Relaxed structures from a DFT study of BMe3 adsorbed on a free monolayer of MoS2

They can include metastable forms and reference structures, such as a clean host or a free molecule. Learned potentials proposed many of the starting structures, and made any amorphous part.

A slab (BC3H9Mo16S32), relaxed in r2SCAN+rVV10 with the first atom held:
61
Lattice="12.6927 0 0 -6.3464 10.9922 0 0 0 24" pbc="T T F"
S 1.587 0.916 5
S 4.76 0.915 5.002
S 7.933 0.917 4.999
S 11.106 0.916 5
S 0 3.666 5
S 3.173 3.664 5
S 6.345 3.663 5
S 9.521 3.664 4.999
S -1.588 6.414 5.002
S 1.587 6.413 5
S 4.76 6.413 5
S 7.934 6.413 5
S -3.173 9.161 5.005
S 0 9.161 5
S 3.175 9.16 4.999
S 6.348 9.162 5.002
Mo -0.001 1.834 6.553
Mo 3.173 1.833 6.555
Mo 6.346 1.832 6.556
Mo 9.52 1.833 6.555
Mo -1.587 4.581 6.556
Mo 1.587 4.581 6.556
Mo 4.76 4.58 6.556
Mo 7.933 4.579 6.553
Mo -3.174 7.327 6.559
Mo 0 7.329 6.555
Mo 3.174 7.329 6.556
Mo 6.347 7.329 6.555
Mo -4.76 10.078 6.559
Mo -1.585 10.077 6.559
Mo 1.588 10.077 6.553
Mo 4.761 10.077 6.556
S 1.584 0.922 8.108
S 4.76 0.917 8.114
S 7.934 0.916 8.111
S 11.107 0.917 8.111
S 0 3.665 8.111
S 3.173 3.665 8.111
S 6.347 3.664 8.111
S 9.519 3.665 8.111
S -1.586 6.413 8.114
S 1.587 6.413 8.111
S 4.76 6.413 8.111
S 7.93 6.408 8.108
S -3.173 9.161 8.113
S 0.006 9.16 8.108
S 3.174 9.161 8.111
S 6.346 9.16 8.114
H -3.318 6.976 10.806
H -1.198 10.119 10.806
H -4.981 10.383 10.81
H 2.818 0.388 11.072
H 7.786 7.734 11.075
H -1.06 8.363 11.076
B -3.165 9.159 11.291
C -3.854 7.75 11.363
C -1.601 9.268 11.363
C -4.041 10.46 11.363
H -3.809 7.43 12.414
H -1.346 9.466 12.414
H -4.336 10.584 12.415

A slab (BC3H9Mo16S32), relaxed in r2SCAN+rVV10 with the first atom held:
61
Lattice="12.6927 0 0 -6.3464 10.9922 0 0 0 24" pbc="T T F"
S 1.587 0.916 5
S 4.762 0.916 5.001
S 7.933 0.916 4.999
S 11.107 0.915 4.999
S 0 3.663 4.999
S 3.175 3.664 4.999
S 6.347 3.663 5.004
S 9.519 3.664 5
S -1.585 6.411 4.999
S 1.587 6.412 4.999
S 4.761 6.41 5.001
S 7.934 6.411 4.999
S -3.172 9.161 4.999
S 0 9.159 4.999
S 3.175 9.159 4.999
S 6.347 9.16 4.999
Mo 0 1.832 6.555
Mo 3.174 1.832 6.554
Mo 6.348 1.83 6.558
Mo 9.52 1.831 6.554
Mo -1.586 4.58 6.555
Mo 1.587 4.58 6.553
Mo 4.759 4.58 6.558
Mo 7.934 4.58 6.558
Mo -3.172 7.328 6.553
Mo 0.001 7.328 6.555
Mo 3.174 7.327 6.555
Mo 6.348 7.328 6.554
Mo -4.759 10.076 6.555
Mo -1.586 10.076 6.555
Mo 1.588 10.075 6.553
Mo 4.761 10.075 6.555
S 1.587 0.916 8.111
S 4.759 0.915 8.112
S 7.937 0.912 8.108
S 11.107 0.915 8.11
S 0.001 3.664 8.11
S 3.17 3.663 8.109
S 6.347 3.663 8.111
S 9.521 3.662 8.111
S -1.586 6.412 8.111
S 1.587 6.411 8.111
S 4.761 6.413 8.112
S 7.935 6.415 8.109
S -3.172 9.159 8.11
S 0.001 9.16 8.111
S 3.174 9.159 8.11
S 6.347 9.159 8.11
H 6.276 1.5 10.73
H 8.259 4.652 10.728
H 4.538 4.796 10.73
H 7.916 2.011 11.195
H 4.16 3.118 11.19
H 6.997 5.817 11.196
B 6.357 3.649 11.325
C 6.851 2.16 11.386
C 4.821 3.965 11.384
C 7.4 4.82 11.386
H 6.647 1.791 12.401
H 4.602 4.322 12.4
H 7.822 4.828 12.401

A slab (BC3H9Mo16S32), relaxed in r2SCAN+rVV10 with the first atom held:
61
Lattice="12.6927 0 0 -6.3464 10.9922 0 0 0 24" pbc="T T F"
S 1.587 0.916 5
S 4.759 0.916 5.002
S 7.932 0.916 5.002
S 11.106 0.916 5.001
S 0 3.664 5.003
S 3.171 3.664 5.002
S 6.344 3.663 5
S 9.519 3.663 5.001
S -1.587 6.41 5.002
S 1.585 6.411 5
S 4.759 6.411 4.999
S 7.932 6.412 4.999
S -3.172 9.159 5
S 0 9.16 5.002
S 3.172 9.161 5
S 6.345 9.159 4.999
Mo 0 1.83 6.557
Mo 3.172 1.831 6.557
Mo 6.346 1.832 6.558
Mo 9.519 1.832 6.557
Mo -1.588 4.579 6.558
Mo 1.586 4.58 6.558
Mo 4.759 4.58 6.556
Mo 7.931 4.58 6.554
Mo -3.174 7.327 6.555
Mo -0.001 7.328 6.557
Mo 3.173 7.328 6.554
Mo 6.346 7.328 6.554
Mo -4.76 10.074 6.553
Mo -1.587 10.076 6.557
Mo 1.586 10.076 6.557
Mo 4.759 10.075 6.555
S 1.587 0.911 8.108
S 4.759 0.915 8.113
S 7.933 0.916 8.113
S 11.107 0.914 8.113
S -0.001 3.663 8.112
S 3.173 3.664 8.114
S 6.346 3.665 8.111
S 9.514 3.666 8.109
S -1.588 6.412 8.113
S 1.589 6.415 8.109
S 4.759 6.412 8.11
S 7.931 6.412 8.11
S -3.175 9.159 8.111
S -0.001 9.159 8.113
S 3.173 9.159 8.111
S 6.346 9.159 8.11
H 10.798 2.638 10.696
H 1.874 2.506 10.829
H -0.078 5.759 10.839
H 1.583 5.144 11.037
H 0.519 1.399 11.164
C 0.967 2.362 11.421
B -0.017 3.584 11.373
H -2.192 4.218 11.447
C 0.551 5.046 11.38
C -1.562 3.328 11.48
H 10.921 2.796 12.418
H 0.532 5.384 12.427
H 1.311 2.278 12.463

A slab (BC3H9Mo16S32), relaxed in r2SCAN+rVV10 with the first atom held:
61
Lattice="12.6927 0 0 -6.3464 10.9922 0 0 0 24" pbc="T T F"
S 1.587 0.916 5
S 4.759 0.917 4.995
S 7.934 0.916 4.995
S 11.108 0.917 4.997
S 0 3.663 4.995
S 3.174 3.663 4.997
S 6.347 3.665 4.995
S 9.519 3.664 4.995
S -1.587 6.413 4.995
S 1.587 6.412 4.995
S 4.76 6.412 4.995
S 7.934 6.412 4.995
S -3.174 9.161 4.997
S 0.001 9.161 4.995
S 3.174 9.16 4.995
S 6.348 9.161 4.996
Mo 6.348 1.832 6.55
Mo -1.587 4.581 6.55
Mo 6.347 7.327 6.55
Mo 0 1.833 6.554
Mo 3.175 1.832 6.554
Mo 9.52 1.832 6.551
Mo 1.586 4.58 6.55
Mo 4.76 4.58 6.551
Mo 7.933 4.58 6.551
Mo -3.173 7.328 6.551
Mo 0 7.328 6.551
Mo 3.174 7.328 6.551
Mo -4.76 10.075 6.554
Mo -1.586 10.077 6.55
Mo 1.587 10.076 6.551
Mo 4.76 10.076 6.55
S 1.587 0.916 8.108
S 4.764 0.916 8.105
S 7.933 0.916 8.106
S 11.105 0.915 8.108
S -0.001 3.668 8.105
S 3.173 3.666 8.108
S 6.347 3.664 8.107
S 9.52 3.664 8.107
S -1.586 6.412 8.106
S 1.587 6.412 8.106
S 4.76 6.412 8.106
S 7.933 6.412 8.107
S -3.171 9.16 8.108
S 0.001 9.161 8.106
S 3.174 9.16 8.106
S 6.344 9.157 8.105
H -0.328 1.909 10.736
H 3.398 2.087 10.736
H -4.657 9.762 10.739
H 3.787 0.409 11.183
H 0.93 3.085 11.188
H 6.388 10.264 11.187
B 1.586 0.922 11.323
C 3.12 1.25 11.383
C 0.535 2.086 11.385
C -5.243 10.422 11.386
H 3.336 1.6 12.403
H 0.122 2.096 12.404
H -5.048 10.061 12.406
